Relaxed surfaces of InV2O6 (C2/m)

Miller indices refer to the conventional cell with roughly a = 9.6 Å, b = 3.6 Å, c = 6.9 Å, beta = 115.8°. A slab's termination, or an adsorbate's site, needn't be the most stable one. Unless it was free, the lattice is the bulk crystal's, which may come from another functional.

A (10-1) slab with H added as an adsorbate (1 H, 12 In, 72 O and 24 V atoms, net moment 1 μB), relaxed in r2SCAN with the first 68 atoms held:
109
Lattice="9.6748 0 0 -4.4531 13.2361 0 0 0 23.22" pbc="T T F"
O 8.231 0.584 6.032
O 1.167 7.203 6.032
O -0.235 3.897 6.07
O 2.376 10.515 6.07
O 1.116 1.563 6.238
O 2.343 4.718 6.221
O 3.727 8.181 6.238
O 4.954 11.336 6.221
O 6.968 4.891 6.733
V 2.87 6.516 6.722
O -0.096 11.509 6.733
V -4.194 13.134 6.723
O 5.64 1.59 6.829
V 1.605 3.196 6.773
O -1.424 8.208 6.829
V 4.216 9.814 6.773
O 4.617 5.822 7.013
O -2.447 12.44 7.013
In 3.783 0.438 7.215
O 3.284 2.536 7.208
In 5.085 3.709 7.228
In 6.394 7.056 7.215
O 5.895 9.154 7.208
In -1.979 10.327 7.228
V 7.284 0.942 7.376
V -1.188 4.295 7.356
V 0.22 7.56 7.376
V 1.423 10.913 7.356
O 7.854 2.692 7.939
O -0.533 5.883 7.903
O 0.79 9.31 7.939
O 2.078 12.501 7.903
O 9.305 0.128 8.255
O 0.951 3.469 8.289
O 2.241 6.746 8.255
O 3.562 10.087 8.289
O 4.227 0.19 9.275
O 5.604 3.571 9.273
O 6.838 6.808 9.275
O -1.46 10.189 9.273
O 6.937 1.023 9.438
O -0.126 7.641 9.438
O -1.415 4.439 9.532
O 1.196 11.057 9.532
V 7.52 2.759 9.947
V 0.456 9.377 9.947
V -0.782 6.043 9.982
V 1.829 12.661 9.982
O 1.878 1.158 10.104
O 4.488 7.776 10.104
O 3.153 4.504 10.199
O 5.764 11.122 10.199
In 0 0 10.36
In 1.305 3.309 10.36
In 2.611 6.618 10.36
In 3.916 9.927 10.36
O -0.543 2.114 10.521
O 2.068 8.732 10.521
O 0.733 5.46 10.616
O 3.344 12.078 10.616
V 3.392 0.575 10.738
V 6.003 7.193 10.738
V 4.765 3.859 10.773
V -2.299 10.477 10.773
O 4.026 2.179 11.188
O 6.637 8.797 11.188
O 5.348 5.595 11.282
O -1.716 12.213 11.282
O 6.677 3.071 11.435
O -1.625 6.43 11.445
O -0.394 9.656 11.443
O 1.029 13.021 11.47
O 1.626 3.157 12.429
O 4.305 9.755 12.427
O -4.062 13.144 12.435
O 2.962 6.455 12.473
O 3.128 0.744 12.812
O 4.455 3.918 12.774
O 5.717 7.371 12.845
O -2.624 10.541 12.783
V 4.987 5.672 13.334
V -2.041 12.298 13.348
V 3.848 2.295 13.377
V 6.371 8.966 13.359
In 7.188 2.977 13.478
O -0.66 4.102 13.542
In -1.178 6.183 13.502
In 0.051 9.515 13.501
In 1.635 12.69 13.522
O 7.72 0.947 13.614
O 1.904 10.508 13.579
O 0.6 7.394 13.716
V 9.406 0.166 13.948
O 6.643 5.057 13.887
V 3.659 10.083 13.937
O -0.408 11.644 13.88
O 5.328 1.719 14.024
V 1.017 3.399 13.96
V 2.294 6.604 14.005
O -1.783 8.342 13.985
O 3.857 11.884 14.353
O 0.308 1.912 14.538
O 2.865 2.732 14.637
O 1.483 5.042 14.558
O 4.042 5.972 14.699
O 5.432 9.424 14.672
O -3.054 12.623 14.661
O 2.977 8.362 14.771
H 3.761 8.045 15.245

A (10-1) slab (12 In, 72 O and 24 V atoms), relaxed in r2SCAN with the first 68 atoms held:
108
Lattice="9.6748 0 0 -4.4531 13.2361 0 0 0 23.22" pbc="T T F"
O 8.231 0.584 6.032
O 1.167 7.203 6.032
O -0.235 3.897 6.07
O 2.376 10.515 6.07
O 1.116 1.563 6.238
O 2.343 4.718 6.221
O 3.727 8.181 6.238
O 4.954 11.336 6.221
O 6.968 4.891 6.733
V 2.87 6.516 6.722
O -0.096 11.509 6.733
V -4.194 13.134 6.723
O 5.64 1.59 6.829
V 1.605 3.196 6.773
O -1.424 8.208 6.829
V 4.216 9.814 6.773
O 4.617 5.822 7.013
O -2.447 12.44 7.013
In 3.783 0.438 7.215
O 3.284 2.536 7.208
In 5.085 3.709 7.228
In 6.394 7.056 7.215
O 5.895 9.154 7.208
In -1.979 10.327 7.228
V 7.284 0.942 7.376
V -1.188 4.295 7.356
V 0.22 7.56 7.376
V 1.423 10.913 7.356
O 7.854 2.692 7.939
O -0.533 5.883 7.903
O 0.79 9.31 7.939
O 2.078 12.501 7.903
O 9.305 0.128 8.255
O 0.951 3.469 8.289
O 2.241 6.746 8.255
O 3.562 10.087 8.289
O 4.227 0.19 9.275
O 5.604 3.571 9.273
O 6.838 6.808 9.275
O -1.46 10.189 9.273
O 6.937 1.023 9.438
O -0.126 7.641 9.438
O -1.415 4.439 9.532
O 1.196 11.057 9.532
V 7.52 2.759 9.947
V 0.456 9.377 9.947
V -0.782 6.043 9.982
V 1.829 12.661 9.982
O 1.878 1.158 10.104
O 4.488 7.776 10.104
O 3.153 4.504 10.199
O 5.764 11.122 10.199
In 0 0 10.36
In 1.305 3.309 10.36
In 2.611 6.618 10.36
In 3.916 9.927 10.36
O -0.543 2.114 10.521
O 2.068 8.732 10.521
O 0.733 5.46 10.616
O 3.344 12.078 10.616
V 3.392 0.575 10.738
V 6.003 7.193 10.738
V 4.765 3.859 10.773
V -2.299 10.477 10.773
O 4.026 2.179 11.188
O 6.637 8.797 11.188
O 5.348 5.595 11.282
O -1.716 12.213 11.282
O 6.681 3.048 11.447
O -1.617 6.427 11.444
O -0.382 9.666 11.448
O 0.994 13.045 11.445
O 1.664 3.147 12.43
O 4.273 9.763 12.429
O 2.982 6.489 12.464
O -4.081 13.107 12.465
O 3.148 0.733 12.819
O 4.435 3.926 12.781
O 5.759 7.351 12.82
O -2.63 10.544 12.78
V 5.003 5.675 13.344
V -2.062 12.293 13.345
V 3.799 2.323 13.364
V 6.41 8.941 13.363
In 7.199 2.907 13.492
O -0.673 4.08 13.504
In -1.174 6.181 13.504
In 0.136 9.526 13.492
O 1.938 10.699 13.51
In 1.437 12.799 13.506
O 7.67 0.794 13.706
O 0.606 7.412 13.706
V 1.003 3.422 13.943
O 6.647 5.028 13.891
V 3.616 10.039 13.944
O -0.418 11.645 13.891
V 9.416 0.1 13.997
O 5.32 1.728 13.988
V 2.352 6.718 13.996
O -1.745 8.347 13.988
O 0.268 1.902 14.498
O 1.494 5.055 14.481
O 2.879 8.52 14.497
O 4.106 11.672 14.48
O 5.458 9.339 14.649
O 2.849 2.722 14.65
O 4.055 6.032 14.688
O -3.01 12.65 14.689
